Relaxed structures from a DFT study of an O vacancy holding one H in amorphous In-Ga-Zn oxide (In:Ga:Zn = 1:4:1)

They can include metastable forms and reference structures, such as a clean host or a free molecule. Learned potentials proposed many of the starting structures, and made any amorphous part.

A periodic cell (Ga48HIn12O101Zn12, charge -1), relaxed in r2SCAN:
174
Lattice="12.9088 0 0 0 12.9088 0 0 0 12.9088" pbc="T T T"
O 8.123 1.451 0.2
In 1.411 0.05 0.312
O 10.611 9.413 0.362
Ga 7.348 4.074 0.559
O 6.792 5.89 0.624
O 12.605 1.213 0.698
Ga 5.971 9.85 0.738
O 0.196 3.643 0.926
Zn 11.036 0.103 1.005
Ga 0.785 5.386 1.078
O 7.749 10.598 1.067
O 12.837 11.476 1.127
O 10.236 2.033 1.228
Ga 4.774 0.024 1.347
Ga 8.904 6.569 1.299
O 4.202 6.802 1.422
O 3.021 12.339 1.448
O 3.929 3.181 1.506
In 11.872 8.026 1.485
H 6.045 12.078 1.531
O 8.94 4.728 1.609
O 2.47 9.662 1.798
Ga 11.865 2.649 1.97
O 7.004 2.87 1.96
Ga 8.58 1.736 2.11
O 0.557 6.862 2.13
Ga 5.986 7.012 2.109
O 7.727 7.659 2.195
O 10.3 7.104 2.414
O 5.45 8.922 2.389
Ga 0.914 10.5 2.405
O 9.238 12.819 2.693
Ga 2.603 3.14 2.773
O 1.734 4.745 2.811
Ga 8.29 11.116 2.846
O 4.623 0.868 2.987
Zn 3.504 5.774 2.991
Ga 3.65 8.993 3.012
O 11.437 4.087 3.098
O 12.764 9.171 3.095
O 1.768 1.621 3.324
In 5.489 2.771 3.293
Ga 9.613 4.342 3.309
O 11.869 1.297 3.427
Zn 2.868 12.882 3.533
O 5.495 6.009 3.582
O 9.037 2.589 3.748
O 2.837 7.476 3.794
Ga 0.834 7.727 3.832
O 9.32 9.995 3.837
O 1.398 11.591 3.807
In 8.983 7.886 3.943
O 6.81 11.286 3.925
Ga 10.561 0.146 4.088
O 3.877 3.788 4.109
Zn 0.086 4.735 4.099
Zn 5.696 12.737 4.348
O 8.883 5.655 4.42
Zn 6.117 9.543 4.419
O 4.16 10.049 4.449
O 11.477 11.533 4.496
Ga 0.395 1.576 4.569
O 6.382 1.59 4.848
O 12.733 6.472 4.803
O 7.129 8.008 5.037
O 0.424 3.228 5.332
Ga 5.969 6.567 5.293
Ga 0.347 11.398 5.343
O 3.967 12.745 5.393
O 10.412 8.301 5.48
O 1.356 8.539 5.493
Ga 10.559 10.164 5.47
O 9.821 0.553 5.707
In 8.223 1.857 5.672
Ga 2.881 7.515 5.817
O 0.448 0.324 5.933
Ga 3.832 4.367 5.913
Ga 3.542 10.996 5.923
Ga 11.623 7.102 6.089
O 4.693 7.669 6.063
O 5.562 4.936 6.203
Ga 8.868 5.365 6.226
O 2.557 5.687 6.186
O 8.2 3.688 6.519
O 12.315 10.221 6.479
O 1.844 10.988 6.582
Zn 4.328 1.298 6.662
O 3.058 2.902 6.703
O 10.575 5.702 6.714
O 9.49 10.842 6.887
Ga 1.28 3.341 6.966
Ga 0.949 9.396 7.243
O 4.721 10.415 7.213
O 7.587 6.053 7.401
Ga 9.94 12.572 7.438
O 5.74 2.442 7.563
Ga 6.663 4.113 7.628
Zn 5.24 8.575 7.649
O 12.425 7.582 7.742
O 2.388 8.097 7.705
Ga 0.415 0.293 7.8
O 0.317 4.642 7.825
O 8.599 0.983 7.963
Zn 11.302 4.71 8.138
In 1.425 6.304 8.136
O 0.83 2.059 8.238
O 11.585 12.871 8.281
O 4.401 0.286 8.463
O 10.963 2.9 8.605
O 9.443 8.082 8.721
In 8.559 10.061 8.711
Ga 5.003 11.477 8.704
O 6.915 8.691 8.784
O 6.859 11.5 8.787
Ga 7.877 7.078 8.885
Ga 9.262 2.373 9.021
O 8.099 3.738 9.112
Ga 11.135 7.48 9.096
Ga 5.169 1.847 9.208
O 1.179 9.793 9.19
O 1.528 12.683 9.194
O 5.731 4.544 9.266
O 2.84 5.21 9.269
O 4.636 7.612 9.315
O 9.422 11.866 9.374
Ga 12.519 2.641 9.536
Ga 4.489 5.8 9.684
O 10.905 5.764 9.722
Ga 7.799 12.839 9.65
In 2.836 8.664 9.802
O 4.35 10.325 10.031
Zn 2.252 1.284 10.177
O 6.681 1.391 10.197
O 3.812 2.407 10.301
O 1.163 7.059 10.252
Ga 1.101 11.258 10.254
Zn 5.806 9.12 10.423
O 7.424 6.22 10.494
In 11.008 12.746 10.458
O 9.456 1.389 10.618
Ga 7.14 4.239 10.588
O 0.492 3.721 10.726
O 11.41 8.309 10.721
O 12.518 1.263 10.779
Zn 1.689 5.15 10.829
O 12.321 11.219 10.993
O 8.734 9.749 11.103
O 4.725 6.037 11.546
O 7.402 12.21 11.492
Ga 0.064 7.658 11.573
In 10.625 5.257 11.722
Ga 9.886 8.539 11.797
O 2.085 11.505 11.805
O 11.14 3.288 11.947
O 8.602 4.041 11.943
O 3.056 8.431 11.901
Ga 6.721 0.965 12.032
Ga 6.416 6.749 11.954
O 6.118 3.514 12.057
O 1.982 1.8 12.162
Ga 9.558 2.381 12.242
Ga 0.08 2.586 12.218
O 6.301 8.552 12.216
In 4.022 2.784 12.373
O 9.409 6.875 12.438
Ga 8.614 11.138 12.361
O 10.275 11.998 12.498
Ga 12.033 10.473 12.643
O 5.018 0.932 12.68
O 2.153 5.501 12.696
O 12.288 6.271 12.678
Ga 3.449 6.816 12.686
O 0.271 8.976 12.815
In 3.469 10.311 12.847

A periodic cell (Ga48HIn12O101Zn12, charge -1), relaxed in HSE06:
174
Lattice="12.9088 0 0 0 12.9088 0 0 0 12.9088" pbc="T T T"
O 8.129 1.462 0.201
In 1.415 0.043 0.293
O 10.634 9.409 0.358
Ga 7.35 4.08 0.554
O 6.795 5.896 0.623
O 12.628 1.213 0.707
Ga 5.97 9.854 0.736
O 0.197 3.64 0.928
Zn 11.059 0.107 0.978
Ga 0.777 5.386 1.07
O 7.75 10.604 1.073
O 12.857 11.469 1.106
O 10.249 2.019 1.221
Ga 8.902 6.575 1.303
O 4.206 6.811 1.402
O 3.003 12.362 1.45
Ga 4.764 12.902 1.352
O 3.925 3.151 1.499
In 11.872 8.027 1.492
H 6.019 12.02 1.55
O 8.943 4.74 1.608
O 2.483 9.683 1.789
Ga 11.866 2.647 1.97
O 7.018 2.883 1.961
Ga 8.592 1.742 2.104
O 0.518 6.834 2.148
Ga 5.981 7.016 2.106
O 7.721 7.647 2.207
O 10.289 7.13 2.412
O 5.445 8.924 2.378
Ga 0.926 10.508 2.395
O 9.223 12.829 2.716
Ga 2.618 3.142 2.783
O 1.753 4.745 2.804
Ga 8.288 11.121 2.855
O 4.637 0.844 2.984
Zn 3.493 5.799 2.97
Ga 3.65 9.005 3.005
O 11.442 4.087 3.09
O 12.785 9.171 3.074
In 5.491 2.738 3.268
Ga 9.624 4.36 3.299
O 11.867 1.301 3.437
O 1.774 1.64 3.356
Zn 2.86 12.895 3.532
O 5.467 6.03 3.576
O 9.056 2.607 3.73
O 2.822 7.495 3.779
Ga 0.826 7.728 3.835
O 9.314 9.995 3.841
O 1.387 11.595 3.803
In 8.979 7.891 3.947
O 6.814 11.284 3.932
Ga 10.557 0.152 4.095
O 3.905 3.76 4.106
Zn 0.086 4.746 4.095
O 8.9 5.654 4.428
Zn 6.117 9.543 4.412
O 4.159 10.049 4.444
Zn 5.707 12.742 4.367
O 11.466 11.541 4.511
Ga 0.389 1.585 4.579
O 6.42 1.595 4.811
O 12.726 6.479 4.811
O 7.123 7.995 5.03
O 0.409 3.234 5.337
Ga 5.95 6.571 5.283
Ga 0.346 11.403 5.341
O 3.972 12.747 5.4
O 10.412 8.304 5.475
O 1.356 8.528 5.495
Ga 10.557 10.164 5.475
In 8.244 1.891 5.623
O 9.807 0.567 5.71
Ga 2.877 7.508 5.81
O 0.441 0.326 5.939
Ga 3.837 4.36 5.9
Ga 3.549 10.997 5.915
Ga 11.612 7.1 6.095
O 4.684 7.674 6.057
O 5.56 4.944 6.202
Ga 8.866 5.358 6.231
O 2.57 5.685 6.175
O 8.193 3.682 6.525
O 12.323 10.22 6.472
O 1.851 10.98 6.56
Zn 4.28 1.296 6.694
O 3.036 2.912 6.694
O 10.567 5.702 6.721
O 9.493 10.845 6.893
Ga 1.264 3.353 6.967
Ga 0.958 9.401 7.23
O 4.728 10.422 7.203
O 7.6 6.041 7.416
Ga 9.926 12.576 7.439
O 5.711 2.451 7.576
Ga 6.653 4.109 7.632
Zn 5.236 8.579 7.645
O 12.411 7.579 7.745
O 2.378 8.092 7.703
Ga 0.388 0.314 7.802
O 0.322 4.667 7.817
O 8.601 0.963 7.995
Zn 11.31 4.722 8.149
In 1.429 6.312 8.14
O 0.792 2.076 8.232
O 11.566 12.881 8.284
O 4.408 0.276 8.474
O 10.946 2.92 8.635
O 9.44 8.086 8.731
In 8.56 10.054 8.706
Ga 5.013 11.469 8.697
O 6.919 8.687 8.781
O 6.866 11.487 8.793
Ga 7.878 7.077 8.888
Ga 9.253 2.362 9.036
O 8.072 3.709 9.121
Ga 11.132 7.485 9.1
Ga 5.185 1.826 9.218
O 1.203 9.811 9.175
O 1.506 12.705 9.19
O 5.736 4.575 9.262
O 2.837 5.227 9.276
O 4.624 7.62 9.306
O 9.426 11.841 9.386
Ga 12.495 2.624 9.555
Ga 7.809 12.822 9.649
Ga 4.485 5.812 9.683
O 10.903 5.774 9.735
In 2.834 8.668 9.791
O 4.35 10.321 10.014
Zn 2.255 1.293 10.186
O 6.684 1.359 10.21
O 1.152 7.062 10.245
Ga 1.105 11.268 10.242
O 3.838 2.388 10.32
Zn 5.802 9.117 10.417
O 7.427 6.226 10.502
In 11.002 12.727 10.46
O 9.468 1.384 10.629
Ga 7.133 4.252 10.59
O 0.502 3.693 10.726
O 11.415 8.308 10.723
O 12.492 1.254 10.795
Zn 1.671 5.149 10.826
O 12.331 11.215 10.991
O 8.742 9.733 11.121
O 4.724 6.06 11.538
O 7.424 12.192 11.497
Ga 0.06 7.642 11.574
In 10.622 5.259 11.723
Ga 9.899 8.532 11.804
O 2.089 11.503 11.795
O 8.602 4.041 11.943
O 3.05 8.435 11.881
Ga 6.746 0.93 12.038
O 11.141 3.3 11.957
Ga 6.414 6.753 11.958
O 6.113 3.539 12.058
O 1.989 1.786 12.159
Ga 9.562 2.388 12.237
Ga 0.082 2.582 12.226
O 6.294 8.555 12.215
In 4.051 2.745 12.38
O 9.423 6.873 12.448
Ga 8.63 11.12 12.368
O 10.281 11.992 12.496
Ga 12.059 10.454 12.634
O 5.054 0.916 12.704
O 2.135 5.534 12.69
O 12.283 6.261 12.671
Ga 3.446 6.827 12.673
O 0.273 8.951 12.818
In 3.469 10.299 12.825

A periodic cell (Ga48HIn12O101Zn12, charge +1), relaxed in r2SCAN:
174
Lattice="12.9088 0 0 0 12.9088 0 0 0 12.9088" pbc="T T T"
O 7.787 1.395 0.129
O 10.716 9.36 0.31
In 3.703 11.019 0.32
Ga 6.969 4.283 0.41
O 6.73 6.159 0.384
In 1.247 0.281 0.617
O 12.195 1.163 0.732
O 12.832 3.563 0.97
Ga 0.764 5.202 1.017
Zn 10.415 0.245 1.077
Ga 8.99 6.585 1.099
Ga 6.793 9.176 1.142
In 12.04 7.818 1.248
O 7.879 10.646 1.182
O 0.023 11.488 1.251
O 9.748 2.143 1.358
Ga 4.646 1.055 1.478
O 3.643 2.621 1.493
O 4.242 6.216 1.482
O 8.637 4.847 1.573
O 3.182 12.741 1.705
O 6.439 3.216 1.807
O 2.59 9.845 1.836
Ga 7.766 1.8 2.014
Ga 11.533 2.596 1.982
O 0.899 6.795 1.975
O 7.768 7.783 1.973
Ga 5.971 6.748 2.072
O 10.347 7.091 2.266
O 5.391 8.61 2.252
O 6.199 0.637 2.355
Ga 0.899 10.398 2.453
O 9.306 12.739 2.732
O 1.556 4.493 2.831
Ga 2.608 3.005 2.95
Zn 3.179 5.639 2.961
Ga 3.704 8.956 2.977
O 12.789 8.984 2.951
Ga 8.361 11.144 2.976
O 11.128 3.974 3.185
Ga 9.324 4.315 3.193
O 11.78 1.325 3.518
O 1.763 1.502 3.523
O 6.032 5.786 3.634
Zn 2.755 12.719 3.629
O 8.237 2.777 3.692
O 2.971 7.394 3.739
Ga 0.883 7.583 3.708
In 9.095 7.854 3.845
In 6.097 3.634 3.869
O 9.372 9.952 3.883
O 1.33 11.459 3.881
O 3.914 3.92 4.01
O 6.84 11.228 4.001
Ga 10.535 0.095 4.122
Zn 12.76 4.569 4.101
Zn 5.806 12.809 4.143
O 8.837 5.678 4.376
O 4.213 9.922 4.444
O 11.462 11.525 4.616
Ga 0.303 1.552 4.664
O 12.74 6.374 4.668
Zn 6.155 9.562 4.676
O 7.249 8.04 4.938
O 6.063 1.695 5.015
O 4.026 12.686 5.114
O 1.437 8.427 5.328
O 0.347 3.197 5.418
Ga 6.239 6.544 5.397
O 10.472 8.243 5.436
Ga 0.304 11.417 5.423
Ga 10.53 10.107 5.503
O 9.676 0.548 5.681
Ga 3.012 7.505 5.747
In 8.001 1.742 5.82
Ga 3.549 10.979 5.826
Ga 3.803 4.376 5.872
O 0.43 0.303 6.039
O 5.638 4.714 5.988
Ga 11.668 7.018 5.988
O 4.824 7.577 6.013
Ga 8.907 5.303 6.159
O 2.633 5.739 6.243
Zn 4.5 1.329 6.439
O 8.196 3.651 6.481
O 12.324 10.155 6.515
O 3.067 2.87 6.597
O 10.614 5.626 6.61
O 1.872 10.909 6.551
Ga 0.947 9.24 6.948
O 9.512 10.836 6.917
Ga 1.309 3.293 7.013
O 4.773 10.405 7.064
O 7.508 6.088 7.162
Ga 9.927 12.575 7.426
O 5.806 2.386 7.616
Ga 6.66 4.059 7.61
O 12.471 7.532 7.631
Zn 5.289 8.592 7.607
O 2.321 8.236 7.708
O 0.384 4.642 7.829
Ga 0.366 0.272 7.911
O 8.574 1.043 7.948
Zn 11.373 4.689 8.047
O 4.364 0.237 8.193
In 1.503 6.331 8.16
O 0.829 2.044 8.326
O 11.52 12.889 8.326
O 6.943 8.711 8.523
Ga 5.037 11.471 8.539
O 10.911 2.913 8.574
O 9.435 8.061 8.621
Ga 7.816 7.127 8.708
In 8.508 10.056 8.718
O 6.867 11.565 8.66
Ga 11.116 7.466 8.948
O 4.505 7.492 9.018
Ga 5.003 1.733 9.139
Ga 9.219 2.46 9.062
O 8.009 3.789 9.09
O 5.648 4.603 9.132
O 2.749 5.047 9.321
O 1.464 12.573 9.274
O 9.339 11.901 9.4
Ga 7.762 0.04 9.453
Ga 12.458 2.693 9.525
Ga 4.368 5.777 9.609
O 10.924 5.768 9.592
In 3.13 8.725 9.862
O 1.305 9.652 10.027
O 4.412 10.434 9.965
O 6.506 1.234 10.176
O 3.638 2.271 10.217
O 1.243 7.008 10.229
Zn 2.068 1.194 10.315
O 7.343 6.323 10.343
Ga 6.96 4.354 10.522
O 11.482 8.402 10.506
In 10.9 12.778 10.523
O 9.269 1.414 10.624
Ga 1.14 11.367 10.603
O 12.402 1.321 10.765
O 0.078 3.91 10.813
Zn 1.513 5.149 10.84
Ga 0.344 8.356 11.043
O 8.788 9.708 11.086
O 12.288 11.329 11.155
O 4.665 6.362 11.389
Zn 5.59 10.496 11.494
In 11.006 5.267 11.584
O 7.054 11.886 11.574
Ga 6.358 7.08 11.693
Ga 10.036 8.542 11.689
O 5.679 3.822 11.93
O 8.216 4.009 11.923
Ga 6.478 0.724 11.963
O 10.838 3.275 12.034
O 2.095 11.891 12.082
O 1.716 1.92 12.206
In 3.74 2.946 12.228
O 2.961 8.225 12.219
Ga 9.213 2.459 12.291
Ga 12.675 2.565 12.252
O 9.606 6.837 12.277
O 6.353 8.811 12.294
Ga 8.554 11.071 12.329
O 10.091 12.059 12.481
O 4.801 0.988 12.57
O 2.3 5.043 12.678
H 2.185 8.597 12.695
O 0.374 9.047 12.734
O 12.441 6.179 12.76
Ga 3.466 6.507 12.774
Ga 12.063 10.561 12.803

A periodic cell (Ga48HIn12O101Zn12, charge +1), relaxed in HSE06:
174
Lattice="12.9088 0 0 0 12.9088 0 0 0 12.9088" pbc="T T T"
O 7.768 1.433 0.115
O 10.751 9.361 0.311
In 3.673 11.01 0.321
Ga 6.957 4.294 0.391
O 6.721 6.16 0.387
In 1.238 0.276 0.597
O 12.198 1.158 0.741
O 12.822 3.557 0.974
Ga 0.756 5.194 1.013
Zn 10.412 0.238 1.074
Ga 8.999 6.591 1.109
Ga 6.803 9.163 1.144
O 7.895 10.624 1.189
O 0.053 11.475 1.242
In 12.043 7.808 1.257
O 9.738 2.134 1.354
Ga 4.633 1.039 1.466
O 3.644 2.611 1.484
O 4.239 6.23 1.478
O 8.652 4.855 1.564
O 3.163 12.744 1.696
O 6.441 3.258 1.81
O 2.6 9.846 1.853
Ga 7.746 1.843 1.989
Ga 11.523 2.587 1.982
O 0.873 6.77 1.995
O 7.768 7.772 1.975
Ga 5.971 6.744 2.076
O 5.399 8.605 2.249
O 10.346 7.111 2.273
O 6.19 0.676 2.353
Ga 0.913 10.396 2.464
O 9.358 12.699 2.736
O 1.562 4.478 2.825
Ga 2.622 3.003 2.948
Zn 3.165 5.642 2.943
O 12.808 8.977 2.942
Ga 3.716 8.947 2.979
Ga 8.388 11.13 2.974
O 11.123 3.959 3.187
Ga 9.327 4.327 3.184
O 11.794 1.32 3.525
O 1.787 1.517 3.561
O 6.042 5.783 3.636
Zn 2.747 12.722 3.63
O 8.233 2.793 3.678
O 2.969 7.392 3.734
Ga 0.873 7.574 3.716
In 6.093 3.642 3.87
In 9.1 7.851 3.857
O 9.375 9.938 3.902
O 1.323 11.465 3.884
O 3.923 3.918 4.006
O 6.865 11.241 3.989
Ga 10.562 0.081 4.124
Zn 12.754 4.566 4.107
Zn 5.833 12.823 4.138
O 8.853 5.676 4.38
O 4.23 9.913 4.44
O 11.471 11.513 4.638
Ga 0.312 1.553 4.674
O 12.731 6.372 4.679
Zn 6.18 9.576 4.663
O 7.249 8.034 4.926
O 6.096 1.705 5.022
O 4.045 12.68 5.098
O 1.449 8.405 5.331
O 0.332 3.192 5.43
Ga 6.241 6.546 5.396
O 10.479 8.239 5.44
Ga 0.314 11.415 5.433
Ga 10.538 10.098 5.516
O 9.688 0.552 5.672
Ga 3.019 7.484 5.735
In 8.044 1.767 5.767
Ga 3.571 10.977 5.814
Ga 3.803 4.369 5.869
O 0.425 0.299 6.049
O 5.636 4.713 5.984
Ga 11.661 7.007 6.003
O 4.823 7.565 6.018
Ga 8.905 5.298 6.161
O 2.644 5.734 6.246
Zn 4.5 1.326 6.441
O 8.185 3.65 6.48
O 12.345 10.148 6.522
O 1.893 10.896 6.527
O 3.048 2.873 6.584
O 10.603 5.622 6.625
Ga 0.968 9.239 6.935
O 9.525 10.84 6.925
Ga 1.298 3.299 7.017
O 4.777 10.403 7.062
O 7.514 6.096 7.152
Ga 9.926 12.582 7.42
O 5.755 2.405 7.631
Ga 6.643 4.05 7.607
O 12.457 7.521 7.639
Zn 5.286 8.588 7.609
O 2.312 8.232 7.72
O 0.395 4.661 7.822
Ga 0.343 0.289 7.916
O 8.577 1.047 7.932
Zn 11.389 4.707 8.067
O 4.371 0.224 8.192
In 1.507 6.338 8.167
O 0.802 2.055 8.331
O 11.503 12.9 8.334
O 6.958 8.714 8.496
Ga 5.045 11.463 8.535
O 10.901 2.933 8.587
O 9.436 8.068 8.631
Ga 7.82 7.132 8.699
In 8.511 10.058 8.714
O 6.871 11.557 8.654
O 4.495 7.517 9.039
Ga 11.114 7.471 8.959
Ga 4.993 1.713 9.144
Ga 9.212 2.462 9.054
O 7.985 3.772 9.083
O 5.659 4.649 9.12
O 2.754 5.07 9.329
O 1.438 12.581 9.273
Ga 7.759 0.046 9.411
O 9.326 11.905 9.401
Ga 12.432 2.675 9.542
Ga 4.368 5.797 9.613
O 10.925 5.779 9.615
In 3.13 8.753 9.858
O 1.308 9.654 10.037
O 4.416 10.438 9.96
O 6.5 1.204 10.165
O 3.639 2.256 10.227
O 1.203 6.993 10.218
Zn 2.061 1.189 10.326
O 7.348 6.339 10.341
Ga 6.957 4.373 10.509
O 11.481 8.413 10.509
In 10.876 12.77 10.534
O 9.268 1.43 10.617
Ga 1.119 11.37 10.593
O 12.37 1.312 10.781
O 0.078 3.889 10.816
Zn 1.502 5.144 10.838
Ga 0.341 8.351 11.029
O 8.797 9.71 11.099
O 12.277 11.326 11.166
O 4.677 6.362 11.392
Zn 5.574 10.49 11.511
In 10.997 5.276 11.595
O 7.031 11.872 11.608
Ga 6.363 7.082 11.697
Ga 10.046 8.553 11.7
O 5.67 3.827 11.917
O 8.204 4.019 11.913
Ga 6.485 0.713 11.954
O 10.829 3.293 12.045
O 2.077 11.893 12.069
O 1.712 1.914 12.21
In 3.756 2.92 12.225
O 2.95 8.21 12.195
Ga 9.205 2.472 12.277
Ga 12.663 2.566 12.259
O 9.614 6.851 12.291
O 6.358 8.807 12.301
Ga 8.543 11.071 12.33
O 10.051 12.091 12.463
O 4.812 0.987 12.566
O 2.287 5.06 12.679
H 2.169 8.574 12.661
O 0.394 9.017 12.728
O 12.419 6.169 12.781
Ga 3.469 6.504 12.766
Ga 12.113 10.531 12.804

A periodic cell (Ga48HIn12O101Zn12, charge +1), relaxed in r2SCAN:
174
Lattice="12.9088 0 0 0 12.9088 0 0 0 12.9088" pbc="T T T"
O 7.872 1.455 0.071
In 2.388 10.062 0.065
O 10.746 9.33 0.318
In 1.284 0.212 0.423
Ga 7.07 4.3 0.427
O 6.758 6.173 0.434
O 12.304 1.228 0.718
O 12.733 3.734 0.903
Zn 10.546 0.274 1.1
Ga 0.822 5.26 1.118
Ga 6.782 9.236 1.111
Ga 8.885 6.639 1.17
O 7.91 10.67 1.231
O 0.035 11.42 1.162
O 9.827 2.155 1.349
O 3.793 2.357 1.525
O 4.197 6.333 1.487
In 11.92 7.909 1.452
O 2.908 12.488 1.473
Ga 4.637 0.605 1.557
O 8.72 4.868 1.589
O 6.534 3.283 1.835
Ga 7.847 1.848 1.986
Ga 11.582 2.649 1.997
O 7.692 7.854 2.028
O 0.693 6.816 2.102
Ga 5.92 6.833 2.076
O 5.302 8.715 2.132
O 2.357 9.664 2.061
O 6.491 0.609 2.267
O 10.243 7.122 2.354
Ga 0.721 10.51 2.63
O 1.666 4.469 2.748
O 9.495 12.689 2.734
Ga 2.752 2.971 2.895
H 4.547 12.508 2.922
Zn 3.252 5.667 3.028
Ga 8.412 11.197 3.039
Ga 3.712 8.977 3.078
O 12.675 9.044 3.111
O 11.185 4.024 3.215
Ga 9.382 4.386 3.239
O 11.896 1.354 3.497
Zn 2.867 12.678 3.518
O 1.937 1.508 3.582
O 5.992 5.872 3.64
O 8.336 2.837 3.708
O 2.944 7.408 3.81
Ga 0.884 7.676 3.841
In 6.151 3.678 3.86
O 9.444 9.973 3.903
O 3.976 3.954 3.99
In 9.064 7.908 3.957
O 1.363 11.542 3.956
Ga 10.676 0.104 4.131
Zn 12.806 4.612 4.148
Zn 5.838 12.895 4.076
O 6.958 11.326 4.15
O 8.812 5.72 4.431
O 4.27 9.97 4.483
Ga 0.443 1.566 4.635
O 11.591 11.525 4.64
O 12.776 6.399 4.76
Zn 6.205 9.709 4.856
O 6.123 1.765 4.977
O 7.233 8.109 5.036
O 4.048 12.74 5.244
O 0.415 3.218 5.397
Ga 6.208 6.594 5.411
O 10.513 8.277 5.51
O 1.421 8.51 5.456
Ga 10.653 10.127 5.509
Ga 0.424 11.413 5.548
O 9.772 0.605 5.658
In 8.081 1.795 5.72
Ga 2.975 7.52 5.849
Ga 3.848 4.386 5.867
Ga 3.634 11.042 5.878
O 0.471 0.346 6.034
O 5.688 4.744 5.994
Ga 11.722 7.066 6.08
O 4.812 7.577 6.1
Ga 8.908 5.346 6.221
O 2.628 5.7 6.227
Zn 4.506 1.337 6.45
O 8.243 3.666 6.532
O 3.102 2.9 6.614
O 12.406 10.203 6.643
O 1.984 10.943 6.64
O 10.614 5.688 6.667
O 9.546 10.881 6.858
Ga 1.35 3.376 6.998
O 4.928 10.402 7.051
O 7.529 6.13 7.247
Ga 1.062 9.369 7.302
Ga 9.953 12.624 7.38
O 5.806 2.387 7.617
Ga 6.676 4.048 7.629
O 12.502 7.543 7.738
O 2.457 8.109 7.694
Zn 5.301 8.571 7.711
O 0.358 4.682 7.82
Ga 0.357 0.41 7.867
O 8.564 0.995 7.934
Zn 11.348 4.718 8.091
O 4.408 0.221 8.241
In 1.494 6.328 8.2
O 11.522 0.07 8.292
O 0.861 2.147 8.337
O 10.925 2.928 8.583
In 8.633 10.052 8.606
Ga 5.026 11.46 8.566
O 9.468 8.069 8.668
Ga 7.831 7.14 8.797
O 6.965 8.77 8.757
O 6.87 11.447 8.907
Ga 9.23 2.425 9.009
Ga 11.155 7.474 9.026
O 8.027 3.753 9.114
Ga 5.086 1.7 9.159
O 5.689 4.599 9.163
O 4.605 7.515 9.182
O 1.444 12.673 9.189
O 2.788 5.046 9.298
O 1.321 9.737 9.309
O 9.407 11.858 9.375
Ga 12.475 2.75 9.545
Ga 7.839 12.901 9.54
Ga 4.405 5.77 9.639
O 10.921 5.772 9.669
In 3.076 8.716 9.888
O 4.501 10.36 9.974
Zn 2.097 1.249 10.232
O 6.56 1.193 10.212
Ga 1.018 11.254 10.239
O 3.736 2.237 10.258
O 1.353 7.058 10.312
O 7.365 6.316 10.407
Ga 7.006 4.334 10.546
In 10.957 12.809 10.459
O 9.308 1.37 10.583
O 11.506 8.341 10.621
Zn 6.314 10.142 10.707
O 12.451 1.343 10.761
O 0.152 3.937 10.827
Zn 1.657 5.073 10.856
O 12.229 11.235 10.966
O 8.776 9.714 11.16
O 4.691 6.195 11.47
Ga 0.16 7.752 11.479
O 7.231 11.869 11.576
In 10.83 5.267 11.667
Ga 6.32 7.057 11.729
Ga 10.005 8.51 11.715
O 1.962 11.666 11.793
O 10.883 3.255 11.941
O 8.345 4.09 11.923
Ga 6.566 0.649 12.005
O 5.822 3.702 11.965
O 3.192 8.402 12.079
O 1.791 1.927 12.156
Ga 9.264 2.46 12.242
Ga 12.744 2.611 12.247
In 3.967 2.661 12.303
O 9.521 6.851 12.349
O 6.355 8.829 12.252
Ga 8.669 11.087 12.428
O 10.272 11.996 12.532
O 4.891 0.729 12.637
O 2.184 5.329 12.725
O 12.364 6.426 12.655
O 0.438 9.138 12.666
Ga 11.985 10.604 12.679
Ga 3.459 6.678 12.758
